Relaxed structures from a DFT study of an adatom of S on free-standing monolayer 2H-WS2

They can include metastable forms and reference structures, such as a clean host or a free molecule. Learned potentials proposed many of the starting structures, and made any amorphous part.

A slab (S73W36, charge +2), relaxed in r2SCAN+rVV10:
109
Lattice="19.0199 0 0 -9.5099 16.4717 0 0 0 19" pbc="T T F"
S -0.007 1.826 7.032
S 3.184 1.832 6.993
S 6.349 1.827 7.013
S 9.505 1.826 7.016
S 12.675 1.833 7.015
S 15.841 1.82 7.005
S -1.589 4.595 6.998
S 1.594 4.585 6.994
S 4.753 4.574 7.013
S 7.926 4.58 7.014
S 11.096 4.572 7.015
S 14.256 4.572 7.011
S -3.168 7.321 7.015
S -0.004 7.32 7.016
S 3.172 7.329 7.013
S 6.344 7.318 7.014
S 9.504 7.317 7.014
S 12.678 7.326 7.015
S -4.76 10.063 7.015
S -1.585 10.072 7.017
S 1.59 10.064 7.017
S 4.749 10.064 7.017
S 7.923 10.068 7.016
S 11.098 10.061 7.015
S -6.338 12.813 7.015
S -3.164 12.807 7.017
S -0.004 12.809 7.019
S 3.169 12.816 7.019
S 6.341 12.805 7.016
S 9.503 12.805 7.012
S -7.91 15.542 6.999
S -4.757 15.554 7.015
S -1.584 15.561 7.017
S 1.589 15.553 7.019
S 4.747 15.552 7.02
S 7.913 15.553 7.006
W 3.165 0.016 8.571
W 12.679 0.01 8.582
W 4.762 2.737 8.573
W 11.084 2.74 8.58
W 14.27 2.738 8.575
W 1.609 2.758 8.553
W 7.925 2.755 8.579
W 17.405 2.778 8.562
W 0.011 5.478 8.572
W 3.166 5.5 8.573
W 6.333 5.486 8.577
W 9.517 5.486 8.578
W 12.679 5.5 8.577
W 15.839 5.485 8.574
W -4.748 8.231 8.579
W -1.585 8.247 8.579
W 1.578 8.23 8.579
W 4.763 8.231 8.579
W 7.925 8.243 8.579
W 11.083 8.229 8.578
W -6.341 10.989 8.579
W -3.181 10.974 8.581
W 0.009 10.975 8.582
W 3.17 10.99 8.582
W 6.33 10.974 8.58
W 9.518 10.975 8.577
W -4.745 13.72 8.578
W -1.585 13.737 8.581
W 1.575 13.72 8.583
W 4.764 13.719 8.582
W 7.921 13.734 8.576
W 11.085 13.72 8.574
W 9.525 16.43 8.563
W -3.177 16.468 8.578
W 0.008 16.466 8.582
W 6.33 16.466 8.58
S -0.011 1.826 10.08
S 3.166 1.841 10.138
S 6.342 1.829 10.141
S 9.504 1.828 10.144
S 12.679 1.837 10.143
S 15.852 1.832 10.141
S -1.586 4.582 10.137
S 1.591 4.565 10.137
S 4.749 4.572 10.135
S 7.924 4.58 10.142
S 11.098 4.573 10.141
S 14.258 4.572 10.139
S -3.167 7.316 10.139
S -0.003 7.311 10.138
S 3.17 7.323 10.141
S 6.343 7.316 10.142
S 9.504 7.317 10.143
S 12.678 7.324 10.141
S -4.761 10.062 10.143
S -1.585 10.069 10.143
S 1.589 10.06 10.145
S 4.75 10.062 10.144
S 7.925 10.069 10.142
S 11.098 10.062 10.141
S -6.342 12.816 10.139
S -3.167 12.809 10.143
S -0.006 12.808 10.146
S 3.17 12.815 10.146
S 6.346 12.806 10.144
S 9.504 12.807 10.14
S -7.92 15.553 10.138
S -4.765 15.559 10.137
S -1.587 15.562 10.145
S 1.588 15.554 10.146
S 4.751 15.554 10.145
S 7.928 15.558 10.142
S -0.024 1.824 12.007

A slab (S73W36, charge +1, net moment 1 μB), relaxed in r2SCAN+rVV10:
109
Lattice="19.0199 0 0 -9.5099 16.4717 0 0 0 19" pbc="T T F"
S -0.005 1.847 6.995
S 3.177 1.842 6.994
S 6.341 1.829 7.011
S 9.51 1.831 7.012
S 12.68 1.829 7.012
S 15.845 1.829 7.009
S -1.585 4.579 7.011
S 1.584 4.576 7.013
S 4.757 4.582 7.01
S 7.928 4.575 7.011
S 11.093 4.573 7.011
S 14.263 4.578 7.011
S -3.171 7.319 7.012
S 0 7.325 7.013
S 3.173 7.321 7.013
S 6.338 7.319 7.013
S 9.508 7.321 7.012
S 12.682 7.318 7.011
S -4.753 10.064 7.011
S -1.581 10.065 7.013
S 1.584 10.064 7.015
S 4.753 10.068 7.015
S 7.924 10.062 7.012
S 11.092 10.061 7.008
S -6.325 12.8 6.996
S -3.169 12.808 7.013
S 0.001 12.813 7.015
S 3.172 12.81 7.016
S 6.335 12.808 7.015
S 9.497 12.805 7
S -7.928 15.553 7.029
S -4.743 15.555 6.996
S -1.578 15.555 7.011
S 1.583 15.553 7.014
S 4.75 15.557 7.012
S 7.915 15.55 7.001
W 3.197 0.018 8.556
W 9.511 0.003 8.577
W 12.676 -0.002 8.577
W 18.992 0.026 8.559
W 1.588 2.736 8.569
W 7.923 2.744 8.575
W 11.097 2.744 8.576
W 14.264 2.748 8.574
W 17.432 2.745 8.571
W 4.753 2.75 8.571
W -3.169 5.489 8.575
W -0.001 5.496 8.575
W 3.169 5.49 8.575
W 6.343 5.489 8.576
W 9.511 5.492 8.576
W 12.675 5.488 8.575
W -4.755 8.237 8.575
W -1.589 8.234 8.577
W 1.588 8.233 8.578
W 4.756 8.238 8.578
W 7.922 8.233 8.576
W 11.097 8.232 8.574
W -3.166 10.977 8.576
W 0.001 10.984 8.579
W 3.167 10.979 8.58
W 6.342 10.978 8.578
W 9.508 10.982 8.572
W 12.677 10.978 8.571
W -4.758 13.732 8.571
W -1.587 13.726 8.577
W 1.587 13.724 8.579
W 4.755 13.73 8.579
W 7.922 13.725 8.575
W 11.101 13.686 8.559
W -3.166 16.465 8.571
W 6.34 16.467 8.572
S -0.002 1.833 10.136
S 3.174 1.827 10.135
S 6.338 1.828 10.134
S 9.509 1.832 10.14
S 12.682 1.83 10.139
S 15.848 1.828 10.136
S -1.584 4.574 10.137
S 1.584 4.568 10.135
S 4.755 4.577 10.138
S 7.927 4.574 10.139
S 11.093 4.573 10.14
S 14.263 4.577 10.139
S -3.173 7.318 10.14
S -0.001 7.322 10.141
S 3.172 7.319 10.142
S 6.339 7.318 10.141
S 9.51 7.321 10.139
S 12.681 7.319 10.138
S -4.757 10.067 10.137
S -1.583 10.065 10.142
S 1.583 10.063 10.143
S 4.755 10.067 10.143
S 7.929 10.064 10.14
S 11.093 10.063 10.136
S -6.337 12.807 10.136
S -3.175 12.811 10.137
S -0.002 12.813 10.142
S 3.172 12.811 10.143
S 6.34 12.81 10.141
S 9.511 12.81 10.137
S -7.933 15.545 10.075
S -4.758 15.562 10.135
S -1.583 15.557 10.139
S 1.583 15.555 10.142
S 4.754 15.56 10.141
S 7.927 15.559 10.137
S -7.942 15.538 12.006

A slab (S73W36), relaxed in r2SCAN+rVV10:
109
Lattice="19.0199 0 0 -9.5099 16.4717 0 0 0 19" pbc="T T F"
S -0.002 1.844 6.994
S 3.173 1.844 6.994
S 6.341 1.83 7.008
S 9.511 1.83 7.01
S 12.68 1.83 7.01
S 15.849 1.83 7.008
S -1.585 4.58 7.009
S 1.586 4.578 7.011
S 4.757 4.58 7.009
S 7.926 4.576 7.01
S 11.095 4.575 7.01
S 14.265 4.576 7.01
S -3.168 7.321 7.011
S 0.001 7.322 7.012
S 3.17 7.322 7.012
S 6.34 7.321 7.011
S 9.51 7.32 7.01
S 12.681 7.32 7.01
S -4.751 10.062 7.009
S -1.583 10.065 7.012
S 1.586 10.066 7.014
S 4.754 10.065 7.012
S 7.922 10.062 7.009
S 11.096 10.065 7.008
S -6.328 12.802 6.994
S -3.166 12.809 7.011
S 0.002 12.81 7.012
S 3.169 12.81 7.012
S 6.337 12.809 7.01
S 9.499 12.802 6.994
S -7.924 15.556 7.024
S -4.741 15.551 6.994
S -1.58 15.555 7.009
S 1.585 15.555 7.012
S 4.751 15.555 7.009
S 7.912 15.551 6.994
W 3.199 0.016 8.554
W 9.511 0 8.573
W 12.68 0 8.573
W 18.992 0.016 8.554
W -1.582 2.748 8.568
W 1.585 2.742 8.567
W 4.753 2.748 8.568
W 7.926 2.745 8.572
W 11.095 2.745 8.573
W 14.265 2.745 8.571
W -3.17 5.49 8.573
W -0.001 5.491 8.573
W 3.172 5.491 8.574
W 6.341 5.49 8.573
W 9.51 5.49 8.573
W 12.68 5.49 8.573
W -4.754 8.235 8.573
W -1.584 8.236 8.575
W 1.586 8.235 8.576
W 4.755 8.236 8.575
W 7.926 8.235 8.573
W 11.095 8.235 8.571
W -6.335 10.981 8.568
W -3.169 10.979 8.574
W 0 10.981 8.576
W 3.171 10.981 8.576
W 6.34 10.979 8.573
W 9.506 10.981 8.568
W -4.757 13.727 8.567
W -1.583 13.726 8.574
W 1.586 13.726 8.575
W 4.754 13.726 8.573
W 7.928 13.727 8.566
W 11.095 13.693 8.554
W -3.168 16.467 8.568
W 6.339 16.467 8.568
S -0.001 1.827 10.13
S 3.172 1.828 10.13
S 6.339 1.829 10.131
S 9.51 1.83 10.135
S 12.681 1.83 10.135
S 15.852 1.829 10.131
S -1.585 4.575 10.135
S 1.585 4.571 10.133
S 4.756 4.575 10.135
S 7.926 4.574 10.135
S 11.095 4.575 10.135
S 14.265 4.574 10.135
S -3.17 7.32 10.137
S 0 7.319 10.138
S 3.171 7.32 10.138
S 6.341 7.32 10.137
S 9.511 7.321 10.135
S 12.68 7.321 10.135
S -4.755 10.065 10.135
S -1.585 10.066 10.138
S 1.586 10.066 10.139
S 4.756 10.066 10.138
S 7.926 10.066 10.135
S 11.095 10.068 10.131
S -6.342 12.811 10.13
S -3.173 12.813 10.133
S 0 12.811 10.139
S 3.171 12.811 10.138
S 6.344 12.813 10.133
S 9.513 12.811 10.13
S -7.926 15.557 10.073
S -4.756 15.559 10.13
S -1.585 15.557 10.135
S 1.586 15.557 10.137
S 4.756 15.557 10.135
S 7.927 15.559 10.13
S -7.929 15.558 12.006

A slab (S73W36), relaxed in HSE06:
109
Lattice="18.9535 0 0 -9.4768 16.4142 0 0 0 19" pbc="T T F"
S -0.003 1.837 6.996
S 3.161 1.837 6.996
S 6.318 1.824 7.008
S 9.477 1.824 7.01
S 12.635 1.824 7.009
S 15.794 1.824 7.008
S -1.58 4.564 7.009
S 1.579 4.562 7.011
S 4.739 4.564 7.009
S 7.897 4.56 7.01
S 11.056 4.559 7.01
S 14.215 4.56 7.01
S -3.158 7.296 7.011
S 0.001 7.297 7.012
S 3.159 7.297 7.012
S 6.317 7.296 7.012
S 9.476 7.295 7.01
S 12.636 7.295 7.01
S -4.735 10.028 7.009
S -1.578 10.03 7.012
S 1.58 10.031 7.014
S 4.737 10.031 7.012
S 7.894 10.028 7.009
S 11.057 10.03 7.009
S -6.308 12.758 6.997
S -3.156 12.765 7.011
S 0.001 12.765 7.012
S 3.158 12.765 7.012
S 6.315 12.765 7.011
S 9.467 12.758 6.997
S -7.897 15.502 7.026
S -4.725 15.498 6.996
S -1.575 15.5 7.009
S 1.579 15.501 7.011
S 4.734 15.501 7.009
S 7.885 15.498 6.995
W 3.186 0.015 8.553
W 9.477 0 8.569
W 12.635 0 8.569
W 18.927 0.016 8.552
W -1.577 2.739 8.564
W 1.579 2.733 8.563
W 4.736 2.739 8.564
W 7.897 2.736 8.567
W 11.056 2.736 8.568
W 14.215 2.736 8.567
W -3.16 5.472 8.569
W -0.001 5.472 8.569
W 3.16 5.472 8.569
W 6.318 5.471 8.569
W 9.477 5.471 8.568
W 12.636 5.471 8.568
W -4.738 8.206 8.569
W -1.579 8.207 8.571
W 1.579 8.207 8.572
W 4.738 8.207 8.571
W 7.897 8.206 8.569
W 11.056 8.207 8.567
W -6.313 10.943 8.565
W -3.158 10.941 8.569
W 0 10.943 8.572
W 3.159 10.943 8.572
W 6.317 10.941 8.569
W 9.473 10.943 8.564
W 11.057 13.648 8.553
W -4.741 13.679 8.563
W -1.578 13.679 8.569
W 1.579 13.678 8.571
W 4.737 13.679 8.569
W 7.9 13.68 8.563
W -3.157 16.41 8.565
W 6.316 16.41 8.564
S -0.002 1.822 10.122
S 3.161 1.823 10.122
S 6.316 1.823 10.123
S 9.476 1.824 10.126
S 12.636 1.824 10.126
S 15.795 1.823 10.122
S -1.58 4.559 10.126
S 1.579 4.556 10.124
S 4.739 4.559 10.126
S 7.898 4.559 10.126
S 11.056 4.559 10.126
S 14.215 4.559 10.126
S -3.16 7.294 10.128
S 0 7.294 10.129
S 3.159 7.294 10.129
S 6.319 7.295 10.128
S 9.478 7.295 10.126
S 12.635 7.295 10.126
S -4.738 10.03 10.126
S -1.58 10.031 10.129
S 1.58 10.031 10.13
S 4.739 10.031 10.129
S 7.898 10.03 10.126
S 11.056 10.032 10.122
S -6.319 12.765 10.123
S -3.162 12.768 10.124
S -0.001 12.767 10.129
S 3.16 12.767 10.129
S 6.321 12.769 10.124
S 9.479 12.765 10.122
S -7.897 15.503 10.069
S -4.738 15.504 10.123
S -1.579 15.503 10.126
S 1.579 15.503 10.128
S 4.738 15.503 10.126
S 7.897 15.505 10.122
S -7.898 15.504 12.005

A slab (S73W36, charge -1, net moment 1 μB), relaxed in r2SCAN+rVV10:
109
Lattice="19.0199 0 0 -9.5099 16.4717 0 0 0 19" pbc="T T F"
S 7.928 15.558 6.903
S -0.002 1.826 6.959
S 3.171 1.83 6.963
S 6.34 1.83 6.965
S 9.511 1.83 6.965
S 12.68 1.831 6.963
S 15.852 1.824 6.961
S -1.584 4.571 6.965
S 1.584 4.575 6.964
S 4.755 4.575 6.964
S 7.926 4.575 6.965
S 11.096 4.576 6.965
S 14.268 4.576 6.964
S -3.169 7.321 6.966
S 0 7.321 6.966
S 3.17 7.321 6.966
S 6.341 7.321 6.965
S 9.511 7.321 6.965
S 12.682 7.321 6.966
S -4.754 10.066 6.966
S -1.584 10.066 6.967
S 1.586 10.066 6.966
S 4.755 10.068 6.964
S 7.926 10.065 6.963
S 11.097 10.068 6.964
S -6.343 12.813 6.965
S -3.169 12.811 6.966
S 0.001 12.811 6.967
S 3.175 12.814 6.965
S 6.344 12.815 6.961
S 9.506 12.815 6.961
S -7.929 15.556 6.959
S -4.755 15.555 6.964
S -1.584 15.555 6.966
S 1.587 15.555 6.964
S 4.761 15.558 6.961
W 3.17 0.002 8.525
W 6.34 -0.001 8.527
W 9.512 -0.001 8.527
W 12.68 0.005 8.525
W 1.588 2.744 8.525
W 4.755 2.745 8.526
W 7.925 2.745 8.527
W 11.097 2.745 8.526
W 14.261 2.746 8.525
W 17.436 2.739 8.524
W -3.167 5.489 8.528
W -0.001 5.488 8.528
W 3.17 5.49 8.527
W 6.34 5.49 8.527
W 9.511 5.491 8.527
W 12.683 5.49 8.527
W -4.754 8.236 8.528
W -1.584 8.236 8.529
W 1.585 8.236 8.528
W 4.755 8.237 8.527
W 7.926 8.237 8.526
W 11.097 8.237 8.527
W -6.34 10.984 8.528
W -3.169 10.981 8.529
W 0.001 10.981 8.529
W 3.172 10.983 8.528
W 6.344 10.978 8.525
W 9.509 10.977 8.525
W -4.757 13.726 8.528
W -1.584 13.726 8.529
W 1.588 13.726 8.528
W 4.762 13.73 8.525
W 11.09 13.73 8.525
W 7.924 13.771 8.519
W 6.379 16.448 8.519
W 9.477 16.452 8.517
S -0.001 1.82 10.088
S 3.169 1.829 10.088
S 6.339 1.831 10.09
S 9.512 1.831 10.09
S 12.681 1.83 10.089
S 15.852 1.819 10.087
S -1.584 4.567 10.089
S 1.584 4.572 10.09
S 4.755 4.574 10.09
S 7.926 4.575 10.089
S 11.096 4.575 10.09
S 14.268 4.573 10.09
S -3.169 7.319 10.091
S 0 7.319 10.091
S 3.171 7.321 10.09
S 6.342 7.321 10.09
S 9.51 7.321 10.09
S 12.681 7.321 10.09
S -4.755 10.067 10.091
S -1.584 10.066 10.091
S 1.587 10.067 10.091
S 4.758 10.069 10.09
S 7.926 10.066 10.089
S 11.095 10.069 10.09
S -6.347 12.815 10.089
S -3.171 12.812 10.091
S 0.002 12.812 10.091
S 3.178 12.816 10.089
S 6.349 12.817 10.088
S 9.502 12.818 10.087
S -7.934 15.56 10.088
S -4.758 15.557 10.09
S -1.584 15.557 10.09
S 1.59 15.556 10.09
S 4.765 15.56 10.088
S 7.927 15.558 10.123
S 7.935 15.563 12.097

A slab (S73W36, charge -2), relaxed in r2SCAN+rVV10:
109
Lattice="19.0199 0 0 -9.5099 16.4717 0 0 0 19" pbc="T T F"
S 7.928 15.557 6.8
S -0.001 1.803 6.947
S 3.174 1.831 6.934
S 6.341 1.828 6.933
S 9.511 1.828 6.933
S 12.678 1.832 6.933
S 15.852 1.802 6.948
S -1.584 4.558 6.937
S 1.582 4.571 6.933
S 4.755 4.576 6.933
S 7.926 4.575 6.934
S 11.098 4.576 6.933
S 14.271 4.572 6.932
S -3.167 7.317 6.936
S 0 7.317 6.936
S 3.17 7.321 6.934
S 6.34 7.321 6.933
S 9.513 7.321 6.933
S 12.683 7.321 6.934
S -4.755 10.068 6.936
S -1.583 10.066 6.935
S 1.589 10.068 6.936
S 4.757 10.072 6.932
S 7.927 10.061 6.934
S 11.096 10.071 6.932
S -6.353 12.819 6.937
S -3.172 12.811 6.936
S 0.005 12.811 6.936
S 3.187 12.82 6.937
S 6.366 12.825 6.948
S 9.487 12.825 6.949
S -7.948 15.568 6.947
S -4.759 15.554 6.933
S -1.583 15.554 6.934
S 1.592 15.554 6.932
S 4.781 15.57 6.948
W 3.179 0.012 8.498
W 12.672 0.013 8.498
W 1.601 2.745 8.498
W 4.757 2.745 8.495
W 7.926 2.743 8.495
W 11.096 2.745 8.495
W 14.25 2.747 8.498
W 17.436 2.731 8.501
W -3.165 5.484 8.498
W -0.003 5.484 8.498
W 3.167 5.49 8.496
W 6.34 5.49 8.495
W 9.512 5.491 8.495
W 12.686 5.49 8.496
W -4.753 8.236 8.496
W -1.584 8.235 8.497
W 1.586 8.236 8.496
W 4.754 8.24 8.496
W 7.927 8.234 8.495
W 11.099 8.24 8.496
W -6.342 10.987 8.498
W -3.169 10.981 8.497
W 0.002 10.981 8.497
W 3.175 10.987 8.498
W 6.349 10.966 8.498
W 9.505 10.965 8.498
W -4.761 13.725 8.498
W -1.584 13.725 8.496
W 1.594 13.726 8.498
W 4.769 13.733 8.501
W 11.084 13.733 8.501
W 7.926 13.85 8.506
W 6.449 16.409 8.505
W 9.407 16.411 8.504
W -3.171 16.467 8.496
W 0.004 16.467 8.496
S 0.003 1.81 10.061
S 3.175 1.832 10.06
S 6.341 1.829 10.058
S 9.511 1.829 10.058
S 12.676 1.833 10.06
S 15.848 1.81 10.06
S -1.584 4.561 10.061
S 1.583 4.572 10.062
S 4.756 4.575 10.058
S 7.926 4.575 10.056
S 11.097 4.575 10.058
S 14.269 4.573 10.063
S -3.168 7.318 10.058
S 0.001 7.318 10.058
S 3.171 7.321 10.058
S 6.341 7.32 10.058
S 9.512 7.32 10.058
S 12.682 7.321 10.058
S -4.755 10.067 10.058
S -1.583 10.066 10.059
S 1.588 10.068 10.058
S 4.757 10.069 10.063
S 7.927 10.059 10.06
S 11.096 10.069 10.063
S -6.351 12.818 10.061
S -3.171 12.811 10.058
S 0.004 12.811 10.058
S 3.184 12.818 10.061
S 6.36 12.818 10.061
S 9.493 12.818 10.06
S -7.939 15.567 10.061
S -4.757 15.555 10.062
S -1.583 15.555 10.058
S 1.59 15.555 10.063
S 4.772 15.569 10.061
S 7.927 15.557 10.198
S 7.929 15.558 12.2

A slab (S73W36, charge -1, net moment 1 μB), relaxed in HSE06:
109
Lattice="18.9535 0 0 -9.4768 16.4142 0 0 0 19" pbc="T T F"
S 7.899 15.502 6.899
S -0.003 1.816 6.959
S 3.159 1.824 6.959
S 6.317 1.823 6.96
S 9.477 1.823 6.96
S 12.634 1.824 6.959
S 15.796 1.814 6.961
S -1.58 4.554 6.96
S 1.577 4.558 6.959
S 4.738 4.559 6.96
S 7.897 4.559 6.96
S 11.057 4.56 6.96
S 14.217 4.558 6.959
S -3.159 7.294 6.961
S 0 7.294 6.961
S 3.158 7.296 6.96
S 6.317 7.296 6.96
S 9.477 7.296 6.96
S 12.636 7.296 6.96
S -4.739 10.031 6.961
S -1.58 10.031 6.961
S 1.58 10.032 6.961
S 4.739 10.034 6.959
S 7.897 10.03 6.959
S 11.056 10.033 6.959
S -6.323 12.769 6.96
S -3.16 12.767 6.961
S 0.001 12.767 6.961
S 3.164 12.769 6.96
S 6.324 12.773 6.959
S 9.47 12.773 6.96
S -7.906 15.504 6.959
S -4.741 15.501 6.959
S -1.579 15.501 6.96
S 1.582 15.501 6.959
S 4.747 15.505 6.96
W 3.16 0.004 8.517
W 6.316 -0.001 8.517
W 9.478 -0.002 8.517
W 12.633 0.005 8.517
W 1.583 2.734 8.517
W 4.738 2.735 8.517
W 7.897 2.735 8.517
W 11.056 2.736 8.517
W 14.209 2.735 8.517
W 17.374 2.73 8.517
W -3.158 5.469 8.518
W -0.002 5.469 8.518
W 3.157 5.471 8.517
W 6.317 5.471 8.517
W 9.477 5.472 8.517
W 12.638 5.471 8.518
W -4.738 8.207 8.518
W -1.58 8.207 8.519
W 1.579 8.207 8.518
W 4.738 8.209 8.517
W 7.897 8.208 8.517
W 11.057 8.209 8.518
W -6.319 10.945 8.518
W -3.159 10.943 8.519
W 0 10.943 8.519
W 3.16 10.945 8.518
W 6.321 10.94 8.517
W 9.474 10.939 8.517
W -4.741 13.678 8.518
W -1.58 13.678 8.518
W 1.582 13.678 8.518
W 4.743 13.681 8.517
W 7.896 13.727 8.515
W 11.051 13.681 8.517
W 6.362 16.388 8.516
W 9.436 16.391 8.514
S -0.002 1.815 10.076
S 3.159 1.824 10.075
S 6.317 1.824 10.075
S 9.477 1.824 10.075
S 12.635 1.824 10.075
S 15.795 1.814 10.075
S -1.58 4.552 10.076
S 1.578 4.556 10.076
S 4.738 4.559 10.075
S 7.897 4.559 10.075
S 11.056 4.559 10.075
S 14.217 4.557 10.077
S -3.159 7.294 10.076
S 0 7.294 10.076
S 3.159 7.295 10.075
S 6.318 7.296 10.075
S 9.476 7.296 10.075
S 12.635 7.295 10.075
S -4.74 10.032 10.076
S -1.58 10.031 10.076
S 1.58 10.032 10.076
S 4.74 10.034 10.076
S 7.897 10.03 10.075
S 11.055 10.033 10.076
S -6.324 12.77 10.076
S -3.16 12.767 10.076
S 0.001 12.767 10.076
S 3.165 12.77 10.076
S 6.325 12.772 10.076
S 9.469 12.772 10.075
S -7.906 15.506 10.075
S -4.742 15.502 10.076
S -1.58 15.502 10.075
S 1.582 15.502 10.076
S 4.747 15.506 10.075
S 7.899 15.502 10.126
S 7.905 15.5 12.101

A slab (S73W36, charge -2), relaxed in HSE06:
109
Lattice="18.9535 0 0 -9.4768 16.4142 0 0 0 19" pbc="T T F"
S 7.902 15.501 6.798
S -0.002 1.793 6.944
S 3.164 1.826 6.928
S 6.318 1.823 6.929
S 9.475 1.823 6.93
S 12.628 1.828 6.928
S 15.794 1.788 6.949
S -1.58 4.54 6.929
S 1.576 4.554 6.926
S 4.738 4.561 6.929
S 7.897 4.56 6.932
S 11.056 4.562 6.93
S 14.218 4.555 6.925
S -3.159 7.291 6.927
S -0.001 7.291 6.927
S 3.159 7.296 6.927
S 6.317 7.295 6.93
S 9.478 7.295 6.931
S 12.636 7.296 6.928
S -4.742 10.034 6.928
S -1.579 10.031 6.925
S 1.583 10.034 6.928
S 4.742 10.037 6.928
S 7.898 10.024 6.93
S 11.054 10.036 6.928
S -6.334 12.775 6.931
S -3.163 12.768 6.928
S 0.004 12.769 6.928
S 3.176 12.777 6.931
S 6.345 12.784 6.947
S 9.449 12.783 6.949
S -7.925 15.515 6.947
S -4.744 15.501 6.927
S -1.579 15.501 6.927
S 1.586 15.502 6.926
S 4.769 15.52 6.949
W 3.168 0.014 8.489
W 12.624 0.018 8.489
W 1.596 2.735 8.488
W 4.74 2.736 8.486
W 7.896 2.735 8.488
W 11.053 2.738 8.487
W 14.193 2.738 8.488
W 17.373 2.722 8.491
W -3.156 5.465 8.485
W -0.004 5.465 8.484
W 3.154 5.471 8.485
W 6.316 5.472 8.488
W 9.477 5.472 8.488
W 12.641 5.472 8.486
W -4.738 8.207 8.484
W -1.579 8.207 8.482
W 1.579 8.207 8.483
W 4.736 8.211 8.486
W 7.897 8.205 8.488
W 11.059 8.211 8.487
W -6.321 10.949 8.487
W -3.159 10.943 8.483
W 0.001 10.943 8.483
W 3.163 10.949 8.486
W 6.328 10.927 8.491
W 9.469 10.925 8.491
W -4.745 13.678 8.486
W -1.579 13.678 8.484
W 1.587 13.679 8.486
W 4.75 13.686 8.493
W 11.046 13.684 8.493
W 7.896 13.806 8.503
W 6.434 16.346 8.504
W -3.161 16.41 8.486
W 0.002 16.41 8.486
W 9.371 16.354 8.501
S 0.002 1.807 10.047
S 3.164 1.827 10.047
S 6.318 1.822 10.044
S 9.475 1.822 10.045
S 12.628 1.829 10.047
S 15.789 1.804 10.046
S -1.58 4.546 10.044
S 1.576 4.557 10.045
S 4.736 4.56 10.044
S 7.897 4.559 10.045
S 11.057 4.561 10.045
S 14.218 4.558 10.047
S -3.157 7.293 10.04
S -0.001 7.293 10.039
S 3.157 7.296 10.042
S 6.316 7.295 10.045
S 9.479 7.295 10.046
S 12.638 7.296 10.043
S -4.739 10.033 10.041
S -1.579 10.03 10.039
S 1.581 10.033 10.04
S 4.739 10.035 10.048
S 7.897 10.023 10.049
S 11.057 10.034 10.049
S -6.328 12.773 10.047
S -3.161 12.766 10.041
S 0.003 12.767 10.04
S 3.17 12.774 10.046
S 6.335 12.773 10.05
S 9.459 12.772 10.048
S -7.911 15.514 10.047
S -4.741 15.501 10.047
S -1.579 15.5 10.042
S 1.583 15.501 10.048
S 4.752 15.517 10.047
S 7.903 15.501 10.203
S 7.914 15.497 12.202

A slab (S73W36), relaxed in rev-vdW-DF2:
109
Lattice="19.0394 0 0 -9.5197 16.4886 0 0 0 19" pbc="T T F"
S -0.002 1.847 6.974
S 3.176 1.847 6.974
S 6.347 1.832 6.989
S 9.52 1.832 6.99
S 12.692 1.832 6.99
S 15.865 1.832 6.988
S -1.588 4.585 6.989
S 1.587 4.583 6.991
S 4.761 4.585 6.989
S 7.933 4.581 6.99
S 11.106 4.58 6.99
S 14.279 4.581 6.99
S -3.172 7.329 6.992
S 0 7.33 6.993
S 3.173 7.33 6.993
S 6.346 7.329 6.992
S 9.519 7.328 6.99
S 12.693 7.328 6.99
S -4.756 10.073 6.989
S -1.585 10.076 6.993
S 1.587 10.076 6.994
S 4.758 10.076 6.993
S 7.929 10.073 6.989
S 11.106 10.076 6.989
S -6.335 12.815 6.974
S -3.17 12.823 6.991
S 0.001 12.823 6.993
S 3.172 12.823 6.993
S 6.344 12.823 6.991
S 9.508 12.815 6.974
S -7.933 15.573 7.004
S -4.746 15.567 6.974
S -1.582 15.571 6.989
S 1.586 15.572 6.992
S 4.755 15.571 6.989
S 7.919 15.567 6.974
W 3.202 0.017 8.546
W 19.01 0.017 8.545
W 11.106 13.707 8.546
W 9.52 0.001 8.566
W 12.692 0.001 8.566
W 1.586 2.745 8.559
W 7.933 2.748 8.564
W 11.106 2.748 8.565
W 14.279 2.748 8.564
W -1.584 2.752 8.561
W 4.757 2.752 8.561
W -3.174 5.496 8.566
W -0.001 5.497 8.566
W 3.174 5.497 8.566
W 6.347 5.496 8.566
W 9.52 5.496 8.565
W 12.693 5.496 8.565
W -4.76 8.244 8.566
W -1.586 8.244 8.568
W 1.587 8.244 8.569
W 4.759 8.245 8.568
W 7.933 8.244 8.566
W 11.106 8.244 8.564
W -6.342 10.993 8.561
W -3.173 10.991 8.566
W 0 10.992 8.569
W 3.173 10.992 8.569
W 6.346 10.991 8.566
W 9.515 10.993 8.561
W -4.763 13.742 8.559
W -1.585 13.741 8.567
W 1.587 13.74 8.568
W 4.758 13.741 8.566
W 7.936 13.742 8.559
W -3.171 16.484 8.561
W 6.344 16.485 8.561
S -0.002 1.829 10.136
S 3.175 1.829 10.136
S 6.345 1.831 10.136
S 9.519 1.833 10.14
S 12.693 1.833 10.14
S 15.868 1.831 10.136
S -1.587 4.58 10.14
S 1.587 4.576 10.138
S 4.76 4.58 10.14
S 7.934 4.579 10.14
S 11.106 4.58 10.14
S 14.279 4.579 10.14
S -3.174 7.328 10.141
S 0 7.327 10.143
S 3.173 7.328 10.143
S 6.347 7.328 10.141
S 9.521 7.328 10.14
S 12.692 7.328 10.14
S -4.76 10.076 10.14
S -1.587 10.076 10.143
S 1.587 10.076 10.144
S 4.761 10.077 10.143
S 7.934 10.076 10.14
S 11.106 10.078 10.136
S -6.35 12.825 10.136
S -3.177 12.827 10.138
S -0.001 12.825 10.144
S 3.174 12.825 10.143
S 6.35 12.827 10.138
S 9.523 12.825 10.136
S -7.934 15.573 10.073
S -4.762 15.575 10.136
S -1.586 15.573 10.141
S 1.587 15.574 10.142
S 4.76 15.573 10.14
S 7.935 15.576 10.136
S -7.938 15.574 12.026
